Relaxed surfaces of NiPdCl4 (P2/m)

Miller indices refer to the conventional cell with roughly a = 6.2 Å, b = 3.6 Å, c = 6.0 Å, beta = 90.3°. A slab's termination, or an adsorbate's site, needn't be the most stable one. Unless it was free, the lattice is the bulk crystal's, which may come from another functional.

A (001) slab (8 Cl, 2 Ni and 2 Pd atoms), relaxed in r2SCAN+U:
12
Lattice="3.5715 0 0 0 6.2415 0 0 0 23.0015" pbc="T T F"
Cl 0 2.029 7.14
Cl 1.786 5.3 7.176
Ni 0 0.036 8.51
Pd 1.786 3.157 8.51
Cl 1.786 1.014 9.843
Cl 0 4.285 9.879
Cl 0 2.065 13.122
Cl 1.786 5.336 13.159
Ni 0 0.072 14.492
Pd 1.786 3.193 14.492
Cl 1.786 1.05 15.825
Cl 0 4.321 15.862

A (10-2) slab (32 Cl, 8 Ni and 8 Pd atoms), relaxed in r2SCAN+U:
48
Lattice="3.5715 0 0 0 27.62 0 0 0 28.3454" pbc="T T F"
Cl 1.786 5.171 7.36
Cl 0 8.143 8.393
Ni 0 5.809 8.716
Cl 1.786 24.624 9.843
Cl 1.786 11.033 9.888
Cl 0 20.392 9.979
Pd 1.786 8.523 10.131
Cl 1.786 6.002 10.407
Pd 1.786 21.499 11.014
Cl 0 27.438 10.986
Cl 0 13.707 11.169
Ni 0 25.04 11.313
Ni 0 11.315 11.517
Cl 0 8.923 11.86
Cl 0 22.58 12.109
Cl 1.786 2.742 12.458
Cl 1.786 16.63 12.635
Pd 1.786 0.225 12.698
Pd 1.786 14.116 12.894
Cl 1.786 25.348 12.998
Cl 1.786 11.604 13.146
Cl 0 5.423 13.748
Cl 0 19.309 13.896
Ni 0 3.032 14.089
Ni 0 16.92 14.264
Cl 0 0.642 14.443
Cl 0 14.53 14.619
Cl 1.786 8.342 15.228
Cl 1.786 22.231 15.329
Pd 1.786 5.829 15.474
Pd 1.786 19.734 15.639
Cl 1.786 3.313 15.72
Cl 1.786 17.219 15.893
Cl 0 24.997 16.223
Cl 0 11.021 16.513
Ni 0 8.628 16.857
Ni 0 22.543 17.014
Cl 0 6.234 17.201
Cl 0 20.147 17.348
Pd 1.786 26.064 17.334
Cl 1.786 13.944 17.963
Pd 1.786 11.423 18.24
Cl 0 27.159 18.382
Cl 1.786 8.911 18.485
Cl 1.786 22.956 18.486
Ni 0 14.138 19.654
Cl 0 11.804 19.978
Cl 1.786 14.777 21.009

A (11-1) slab (32 Cl, 8 Ni and 8 Pd atoms), relaxed in r2SCAN+U:
48
Lattice="7.1911 0 0 -3.5809 13.4592 0 0 0 23.2183" pbc="T T F"
Cl 5.35 1.283 6.75
Cl -0.036 8.012 6.75
Cl 1.8 1.286 6.756
Cl 3.605 8.016 6.756
Pd 5.378 6.562 7.22
Pd -0.008 13.292 7.22
Ni 1.776 6.717 7.537
Ni 3.581 13.447 7.537
Cl 3.627 5.074 7.688
Cl -1.759 11.804 7.688
Cl -0.057 5.075 7.765
Cl 1.748 11.805 7.765
Cl -0.051 0.311 9.839
Cl 1.754 7.041 9.839
Cl 3.705 0.289 10.205
Cl -1.681 7.019 10.205
Ni -0.014 5.378 10.278
Pd 3.654 5.384 10.256
Pd -1.732 12.113 10.256
Ni 1.792 12.107 10.278
Cl 1.754 3.722 10.424
Cl 3.559 10.451 10.424
Cl 5.458 3.671 10.529
Cl 0.072 10.4 10.529
Cl 0.022 5.529 12.689
Cl 1.828 12.259 12.689
Cl 3.726 5.479 12.794
Cl -1.66 12.208 12.794
Ni 5.494 3.823 12.94
Ni 0.108 10.552 12.94
Cl -0.03 2.181 13.014
Pd 1.826 3.816 12.963
Cl 1.775 8.911 13.014
Pd 3.631 10.546 12.963
Cl 3.726 2.16 13.379
Cl -1.66 8.889 13.379
Cl 1.853 4.126 15.53
Cl 5.537 4.125 15.454
Cl 0.151 10.855 15.454
Cl 3.658 10.855 15.53
Ni 3.704 2.483 15.681
Ni -1.682 9.212 15.681
Pd 0.102 2.638 15.999
Pd 1.907 9.368 15.999
Cl 1.875 1.185 16.463
Cl 5.516 1.188 16.469
Cl 0.13 7.918 16.469
Cl 3.68 7.914 16.463

A (111) slab (32 Cl, 8 Ni and 8 Pd atoms), relaxed in r2SCAN+U:
48
Lattice="7.1911 0 0 -3.4849 13.4921 0 0 0 25.6471" pbc="T T F"
Cl 1.805 2.706 7.332
Cl 5.446 2.697 7.332
Cl 3.704 9.444 7.332
Cl 0.063 9.452 7.332
Pd 0.03 2.352 8.813
Ni 3.618 2.706 8.836
Pd -1.713 9.098 8.813
Ni 1.875 9.452 8.836
Cl 3.601 4.851 9.79
Cl 1.859 11.597 9.79
Cl 0.158 5.153 10.018
Cl -1.585 11.899 10.018
Cl 5.467 1.986 10.324
Cl 3.724 8.732 10.324
Cl 1.788 2.078 10.367
Cl 0.046 8.824 10.367
Ni 1.826 4.315 11.433
Pd 5.494 4.306 11.425
Ni 0.083 11.061 11.433
Pd 3.752 11.052 11.425
Cl 1.864 6.417 12.623
Cl 0.122 13.163 12.623
Cl -1.631 6.479 12.733
Cl -3.373 13.225 12.733
Cl 3.596 3.549 12.914
Cl 1.854 10.295 12.914
Cl 0.101 3.612 13.024
Cl -1.641 10.358 13.024
Ni 0.14 5.714 14.214
Pd 3.663 5.722 14.223
Ni -1.602 12.46 14.214
Pd 1.92 12.468 14.223
Cl 1.92 1.204 15.28
Cl 5.432 1.297 15.324
Cl 0.177 7.95 15.28
Cl 3.69 8.043 15.324
Cl 1.808 4.876 15.63
Cl 0.065 11.622 15.63
Cl 5.556 5.177 15.857
Cl 3.813 11.924 15.857
Ni 0.09 0.577 16.811
Pd 3.678 0.931 16.834
Ni -1.652 7.323 16.811
Pd 1.936 7.677 16.834
Cl 1.903 0.577 18.315
Cl 5.453 0.585 18.316
Cl 0.16 7.323 18.315
Cl 3.711 7.331 18.316
